Relaxed point defects in Ba2ZrHfO6 (Fm-3m)

Each is one defect in a periodic cell, named by the atoms that it adds and removes. Nearby atoms may have rearranged, and its site needn't be the most stable one. Unless it was free, the lattice is the bulk crystal's, which may come from another functional.

One O vacancy (Ba12Hf6O35Zr6), relaxed in HSE06:
59
Lattice="8.3674 4.1837 -4.1837 12.5511 -4.1837 -8.3674 0 8.3674 -8.3674" pbc="T T T"
O 16.729 6.263 -16.734
O 14.642 8.379 -16.737
Zr 16.735 8.366 -16.736
O 16.725 4.184 -14.656
O 12.568 4.184 -14.649
Ba 10.457 6.28 -14.638
Ba 14.646 6.278 -14.641
O 12.555 8.367 -14.647
O 12.545 2.096 -12.55
O 10.467 4.182 -12.556
Hf 12.555 4.183 -12.553
Zr 16.736 4.182 -12.553
O 8.371 6.28 -12.551
Hf 8.372 8.369 -12.55
O 10.457 8.357 -12.55
O 8.385 10.465 -12.552
O 16.737 2.087 -12.549
O 14.641 4.183 -12.54
O 12.554 6.272 -12.55
O 12.548 0.002 -10.455
O 16.743 0.001 -10.463
Ba 10.464 2.095 -10.456
Ba 14.645 2.094 -10.457
O 8.369 4.184 -10.454
O 12.554 4.183 -10.464
Ba 6.281 6.272 -10.463
Ba 10.461 6.273 -10.462
O 8.361 8.367 -10.464
Ba 6.275 10.458 -10.458
O 4.178 8.367 -10.447
O 12.575 -2.099 -8.367
O 10.467 -0.023 -8.383
Hf 12.555 -0.002 -8.368
O 8.372 2.096 -8.367
O 12.552 2.086 -8.368
Zr 4.185 4.185 -8.366
Hf 8.371 4.184 -8.365
O 10.458 4.186 -8.379
O 4.173 6.289 -8.368
O 8.364 6.272 -8.369
Hf 4.198 8.367 -8.367
O 6.271 8.367 -8.367
O 6.283 4.199 -8.345
O 8.371 -0.001 -6.272
Ba 6.273 2.087 -6.28
Ba 10.462 2.09 -6.278
O 4.186 4.181 -6.271
O 8.391 4.184 -6.269
Ba 2.094 6.274 -6.274
Ba 6.276 6.276 -6.276
Zr 4.184 0.001 -4.182
O 6.283 0.005 -4.182
O 4.192 2.095 -4.185
Zr 0.007 4.183 -4.183
O 2.096 4.183 -4.183
Hf 4.177 4.184 -4.184
O 6.269 4.186 -4.186
Zr 8.351 4.184 -4.184
Ba 2.092 2.093 -2.093
